Relaxed point defects in Sc2Ge2O7 (Fd-3m)

Each is one defect in a periodic cell, named by the atoms that it adds and removes. Nearby atoms may have rearranged, and its site needn't be the most stable one. Unless it was free, the lattice is the bulk crystal's, which may come from another functional.

One interstitial Cl atom (ClGe16O56Sc16, charge -1), loosely relaxed in r2SCAN:
89
Lattice="0 9.6072 0 -9.6072 0 0 0 0 9.6072" pbc="T T T"
Ge -0.013 0.019 0.017
Ge -4.786 4.791 0.018
Sc -0.036 4.768 0.122
O -1.303 8.474 0.747
O -5.937 3.502 0.76
O -3.917 0.886 0.881
O -6.542 1.117 1.118
O -3.684 7.869 1.115
O -8.313 3.222 1.222
O -3.551 4.23 1.237
O -8.404 6.002 1.244
O -5.653 5.952 1.21
O -1.576 6.1 1.218
O -8.458 8.752 1.206
O -0.575 1.233 1.258
O -6.068 8.342 1.553
O -0.89 3.91 1.806
Sc -5.012 2.219 2.232
Cl -2.622 2.184 2.185
Sc -2.568 9.399 2.212
Sc -7.176 4.818 2.447
Ge -4.846 7.181 2.384
Ge -7.234 9.561 2.384
Ge -9.497 2.455 2.461
Ge -2.344 4.914 2.456
Sc -9.584 7.227 2.453
O -8.311 1.219 3.229
O -3.581 6.101 3.223
O -5.935 0.751 3.499
O -4.041 8.479 3.499
O -5.924 3.567 3.57
O -6.002 6.404 3.612
O -8.007 8.404 3.611
O -1.232 8.488 3.565
O -8.668 3.657 3.658
O -1.145 5.744 3.656
O -0.893 1.805 3.916
O -3 3.916 3.912
O -8.381 6.029 4.039
O -3.569 1.259 4.236
Ge -4.785 0.019 4.79
Sc -0.037 0.121 4.771
Sc -7.185 2.454 4.826
Ge -9.579 4.832 4.831
Sc -4.684 4.77 4.769
Ge -7.193 7.216 4.818
Sc -2.356 7.235 4.815
Ge -2.348 2.462 4.916
O -5.989 8.42 5.543
O -1.147 3.66 5.744
O -8.41 1.245 6.006
O -5.66 1.207 5.953
O -8.383 4.04 6.03
O -6.399 6.028 6.029
O -3.559 6.008 6
O -0.765 6.031 6.027
O -8.381 8.012 6.027
O -3.594 8.757 5.951
O -1.58 1.224 6.102
O -3.583 3.232 6.103
O -6.006 3.612 6.403
O -1.19 8.411 6.403
Sc -4.823 7.144 7.142
Sc -7.267 9.587 7.14
Sc -9.594 2.448 7.235
Ge -4.851 2.384 7.176
Ge -7.195 4.819 7.217
Sc -2.351 4.827 7.227
Ge -9.593 7.219 7.215
Ge -2.42 9.564 7.18
O -3.688 1.12 7.867
O -8.381 6.032 8.01
O -6.072 1.554 8.341
O -6.152 8.26 8.259
O -3.251 8.342 8.339
O -8.009 3.615 8.409
O -5.992 5.545 8.422
O -1.191 6.404 8.403
O -8.866 8.424 8.417
O -1.305 0.761 8.478
O -4.056 3.499 8.476
O -1.239 3.571 8.488
O -8.462 1.212 8.757
O -3.597 5.952 8.751
Sc -2.59 2.233 9.4
Sc -4.987 9.429 9.431
Ge -7.232 2.385 9.563
Sc -7.27 7.142 9.584
Ge -2.42 7.176 9.558

One interstitial Cl atom (ClGe16O56Sc16, charge +1), loosely relaxed in r2SCAN:
89
Lattice="0 9.6072 0 -9.6072 0 0 0 0 9.6072" pbc="T T T"
Ge -4.758 4.772 0.05
Sc -0.015 4.812 0.064
O -1.371 8.579 0.611
O -5.937 3.546 0.828
O -3.84 1.186 0.973
O -0.514 1.44 0.976
O -3.748 7.887 1.035
O -8.284 3.303 1.216
O -8.383 6.004 1.227
O -5.618 5.957 1.233
O -1.585 6.174 1.248
O -8.529 8.771 1.238
O -6.552 1.205 1.261
O -3.539 4.092 1.269
O -6.107 8.382 1.556
O -1.032 3.828 1.665
Sc -2.524 8.986 2.235
Cl -2.565 1.714 2.28
Ge -9.487 2.502 2.337
Sc -5.029 2.281 2.425
Sc -7.131 4.798 2.374
Ge -2.373 4.914 2.43
Ge -4.886 7.216 2.39
Ge -7.31 9.585 2.407
Sc -9.481 7.119 2.536
O -8.572 1.135 3.218
O -3.52 6.216 3.201
O -4.163 8.63 3.406
O -1.337 1.934 3.494
O -6.128 0.81 3.64
O -6.001 3.609 3.627
O -1.136 5.642 3.645
O -5.976 6.397 3.631
O -7.994 8.366 3.629
O -1.186 8.391 3.6
O -8.75 3.574 3.658
O -3.135 3.863 3.796
O -8.367 5.989 4.045
O -3.884 1.51 4.341
Ge -4.846 0.046 4.826
Ge -9.572 4.778 4.831
Sc -4.75 4.81 4.806
Ge -7.168 7.182 4.836
Sc -7.203 2.44 4.878
Ge -2.476 2.524 4.943
Sc -2.264 7.128 4.906
Sc -9.547 9.526 4.854
O -5.963 8.372 5.581
O -1.148 3.595 5.674
O -1.592 1.16 5.862
O -3.554 8.785 5.87
O -8.426 1.201 5.995
O -8.374 4.018 6.034
O -6.387 5.997 6.04
O -3.567 6.015 6.016
O -0.747 6.007 6.017
O -8.384 8.003 6.012
O -5.693 1.148 6.109
O -3.581 3.321 6.165
O -6.004 3.575 6.431
O -1.162 8.381 6.407
Ge -2.391 9.591 7.103
Sc -7.216 0.025 7.211
Sc -9.556 2.432 7.215
Ge -4.819 2.392 7.236
Ge -7.174 4.797 7.239
Ge -9.565 7.189 7.227
Sc -4.82 7.182 7.15
Sc -2.413 4.808 7.267
O -3.566 1.181 7.881
O -8.365 6.008 8.014
O -1.176 0.815 8.299
O -6.057 8.343 8.344
O -3.238 8.367 8.286
O -7.983 3.584 8.408
O -1.187 3.608 8.421
O -5.973 5.548 8.443
O -1.168 6.391 8.404
O -8.817 8.39 8.424
O -5.947 1.573 8.479
O -3.997 3.526 8.501
O -8.327 1.167 8.733
O -3.569 5.94 8.779
Sc -2.396 2.311 9.423
Ge -2.408 7.188 9.503
Sc -4.866 9.5 9.493
Ge -9.584 0.038 9.561
Ge -7.187 2.4 9.599
Sc -7.238 7.172 9.586

One interstitial Cl atom (ClGe16O56Sc16, charge +3), loosely relaxed in r2SCAN:
89
Lattice="0 9.6072 0 -9.6072 0 0 0 0 9.6072" pbc="T T T"
Sc -0.051 4.9 0.077
O -5.772 3.377 0.654
O -1.368 8.525 0.777
O -3.596 1.041 1.088
O -6.417 1.121 1.126
O -3.443 3.957 1.141
O -3.823 7.831 1.066
O -0.77 1.534 1.215
O -8.166 3.384 1.196
O -5.68 5.837 1.211
O -8.432 6.095 1.264
O -1.644 6.125 1.256
O -8.615 8.927 1.33
O -6.163 8.292 1.577
O -0.915 3.875 1.776
Sc -4.899 2.357 2.278
Sc -2.764 8.972 2.339
Ge -7.235 0.003 2.381
Cl -1.975 1.532 2.37
Ge -9.258 2.704 2.414
Ge -2.374 4.849 2.422
Ge -4.962 7.082 2.368
Sc -7.238 4.949 2.547
Sc -9.588 7.293 2.468
O -3.69 5.955 3.136
O -8.312 1.341 3.155
O -5.935 0.78 3.513
O -5.961 3.592 3.533
O -1.004 1.856 3.634
O -3.133 3.628 3.636
O -6.087 6.379 3.635
O -4.184 8.308 3.565
O -1.27 8.46 3.648
O -8.65 3.739 3.731
O -1.262 5.669 3.704
O -8.014 8.499 3.672
O -3.475 1.183 3.95
O -8.483 6.12 4.061
Sc -4.731 4.769 4.728
Sc -7.136 2.41 4.807
Ge -7.225 7.244 4.845
Ge -4.807 9.591 4.765
Ge -2.445 2.474 4.931
Ge -0.026 4.878 4.872
Sc -2.315 7.181 4.945
Sc -9.598 9.538 4.942
O -1.207 3.637 5.648
O -6.021 8.443 5.602
O -5.58 1.228 5.897
O -3.573 8.812 5.916
O -8.395 1.229 6.016
O -1.607 1.196 5.965
O -3.669 3.223 5.998
O -3.6 5.985 5.993
O -6.439 6.053 6.042
O -8.423 8.031 6.049
O -8.471 4.087 6.084
O -0.81 6.047 6.084
O -6.051 3.606 6.363
O -1.179 8.422 6.459
Ge -4.881 2.401 7.146
Sc -7.177 9.57 7.133
Ge -7.201 4.817 7.21
Sc -2.385 4.839 7.233
Sc -4.847 7.129 7.175
Ge -2.43 9.598 7.172
Sc -9.507 2.51 7.26
Ge -9.582 7.219 7.275
O -3.67 1.183 7.906
O -8.382 6.022 8.055
O -6.086 1.518 8.295
O -4.011 3.572 8.33
O -3.247 8.378 8.344
O -1.286 0.797 8.442
O -7.95 3.58 8.38
O -5.97 5.554 8.41
O -6.045 8.337 8.359
O -8.803 8.43 8.449
O -1.207 3.63 8.453
O -1.174 6.434 8.459
O -3.579 5.942 8.778
O -8.551 1.306 8.944
Sc -2.586 2.371 9.305
Sc -4.894 9.545 9.499
Ge -7.165 2.386 9.56
Ge -4.749 4.742 9.6
Sc -7.171 7.076 9.567
Ge -2.446 7.193 9.55
Ge -0.047 9.577 9.573

One interstitial Cl atom (ClGe16O56Sc16, atomic moments summing to 0.9 μB), loosely relaxed in r2SCAN:
89
Lattice="0 9.6072 0 -9.6072 0 0 0 0 9.6072" pbc="T T T"
Ge -0.003 0.018 0.015
Ge -4.788 4.802 0.017
Sc -0.032 4.771 0.114
O -5.948 3.52 0.767
O -1.284 8.461 0.751
O -3.85 0.953 0.942
O -6.531 1.14 1.141
O -3.66 7.88 1.138
O -8.329 3.229 1.217
O -3.557 4.221 1.227
O -8.406 5.999 1.238
O -5.65 5.968 1.21
O -1.568 6.082 1.212
O -8.442 8.754 1.205
O -0.584 1.223 1.251
O -6.041 8.368 1.556
O -0.974 3.825 1.777
Cl -2.69 2.115 2.122
Sc -5.084 2.263 2.279
Sc -2.518 9.327 2.256
Ge -9.496 2.442 2.448
Ge -2.357 4.916 2.442
Ge -4.843 7.183 2.392
Ge -7.233 9.562 2.392
Sc -7.187 4.837 2.451
Sc -9.564 7.215 2.458
O -8.329 1.213 3.237
O -3.586 6.084 3.231
O -5.947 0.755 3.516
O -4.034 8.469 3.516
O -5.953 3.584 3.588
O -1.154 5.714 3.647
O -6.005 6.408 3.612
O -8.003 8.399 3.61
O -1.214 8.458 3.582
O -8.697 3.647 3.65
O -0.981 1.777 3.83
O -3.028 3.83 3.826
O -8.384 6.024 4.037
O -3.58 1.252 4.23
Ge -4.787 0.017 4.801
Sc -0.033 0.113 4.775
Sc -7.197 2.46 4.846
Ge -9.586 4.825 4.824
Sc -4.692 4.775 4.772
Ge -7.192 7.216 4.821
Sc -2.351 7.225 4.836
Ge -2.362 2.449 4.92
O -5.989 8.418 5.556
O -1.156 3.652 5.715
O -8.413 1.241 6.003
O -5.659 1.206 5.969
O -8.387 4.038 6.027
O -6.397 6.027 6.028
O -3.564 6.005 5.997
O -0.766 6.028 6.023
O -8.382 8.015 6.026
O -3.594 8.76 5.966
O -1.572 1.218 6.085
O -3.591 3.241 6.085
O -6.013 3.612 6.406
O -1.191 8.407 6.406
Sc -7.258 9.591 7.148
Ge -4.851 2.392 7.178
Sc -9.574 2.453 7.225
Ge -7.195 4.823 7.218
Sc -2.345 4.847 7.214
Ge -9.589 7.22 7.215
Sc -4.82 7.152 7.15
Ge -2.412 9.567 7.182
O -3.664 1.145 7.877
O -8.382 6.031 8.012
O -6.11 8.302 8.299
O -6.046 1.558 8.368
O -8.005 3.615 8.405
O -5.993 5.559 8.421
O -1.191 6.407 8.397
O -8.853 8.424 8.416
O -3.247 8.368 8.365
O -1.287 0.768 8.467
O -4.053 3.517 8.465
O -1.222 3.589 8.459
O -8.446 1.212 8.76
O -3.597 5.968 8.752
Sc -2.546 2.281 9.328
Sc -4.96 9.455 9.46
Ge -7.23 2.393 9.565
Sc -7.261 7.151 9.588
Ge -2.411 7.177 9.559

One interstitial Cl atom (ClGe16O56Sc16, charge +2, atomic moments summing to 0.9 μB), loosely relaxed in r2SCAN:
89
Lattice="0 9.6072 0 -9.6072 0 0 0 0 9.6072" pbc="T T T"
Ge -4.762 4.765 0.044
Sc -0.017 4.828 0.058
O -1.379 8.562 0.617
O -5.931 3.523 0.795
O -0.572 1.475 0.992
O -3.799 7.843 0.999
O -3.721 1.072 1.088
O -6.501 1.183 1.212
O -8.277 3.301 1.203
O -5.634 5.92 1.24
O -8.394 6.012 1.232
O -1.609 6.167 1.249
O -8.546 8.803 1.24
O -3.547 4.031 1.276
O -6.129 8.356 1.555
O -1.033 3.817 1.685
Sc -2.583 8.881 2.219
Sc -5.015 2.328 2.346
Cl -2.408 1.597 2.412
Ge -9.447 2.548 2.359
Sc -7.151 4.822 2.409
Ge -2.374 4.899 2.433
Ge -4.917 7.182 2.381
Ge -7.289 9.592 2.392
Sc -9.486 7.142 2.537
O -8.525 1.17 3.184
O -3.533 6.194 3.183
O -4.191 8.579 3.417
O -6.093 0.82 3.603
O -1.219 1.926 3.592
O -5.974 3.608 3.606
O -1.144 5.647 3.65
O -5.991 6.391 3.642
O -7.995 8.394 3.629
O -1.201 8.405 3.601
O -8.716 3.617 3.661
O -3.118 3.834 3.789
O -8.379 6.017 4.045
O -3.818 1.489 4.244
Ge -4.854 0.024 4.797
Ge -9.568 4.805 4.838
Sc -4.755 4.823 4.803
Ge -7.18 7.202 4.837
Sc -9.562 9.554 4.841
Sc -7.176 2.45 4.87
Sc -2.263 7.138 4.918
Ge -2.442 2.556 4.971
O -5.994 8.407 5.596
O -1.138 3.623 5.699
O -1.618 1.179 5.897
O -3.562 8.806 5.861
O -8.416 1.214 5.995
O -5.636 1.194 6.036
O -8.372 4.034 6.031
O -6.392 6.018 6.041
O -3.568 6.012 6.015
O -0.753 6.021 6.023
O -8.398 8.016 6.008
O -3.595 3.299 6.15
O -6.003 3.595 6.426
O -1.172 8.396 6.411
Ge -2.408 9.59 7.119
Sc -9.545 2.446 7.235
Ge -4.831 2.398 7.231
Ge -7.177 4.812 7.236
Ge -9.57 7.204 7.226
Sc -4.829 7.169 7.162
Sc -7.228 9.601 7.188
Sc -2.389 4.824 7.26
O -3.6 1.169 7.919
O -8.369 6.019 8.016
O -1.206 0.816 8.323
O -3.245 8.351 8.28
O -5.993 1.561 8.422
O -7.987 3.593 8.401
O -1.201 3.605 8.44
O -5.969 5.558 8.44
O -1.164 6.392 8.406
O -8.814 8.41 8.413
O -6.055 8.354 8.352
O -4.011 3.514 8.495
O -8.381 1.194 8.775
O -3.562 5.913 8.777
Sc -2.45 2.326 9.409
Ge -2.42 7.174 9.491
Sc -4.874 9.517 9.501
Ge -0.008 0.02 9.559
Ge -7.189 2.399 9.58
Sc -7.24 7.17 9.584
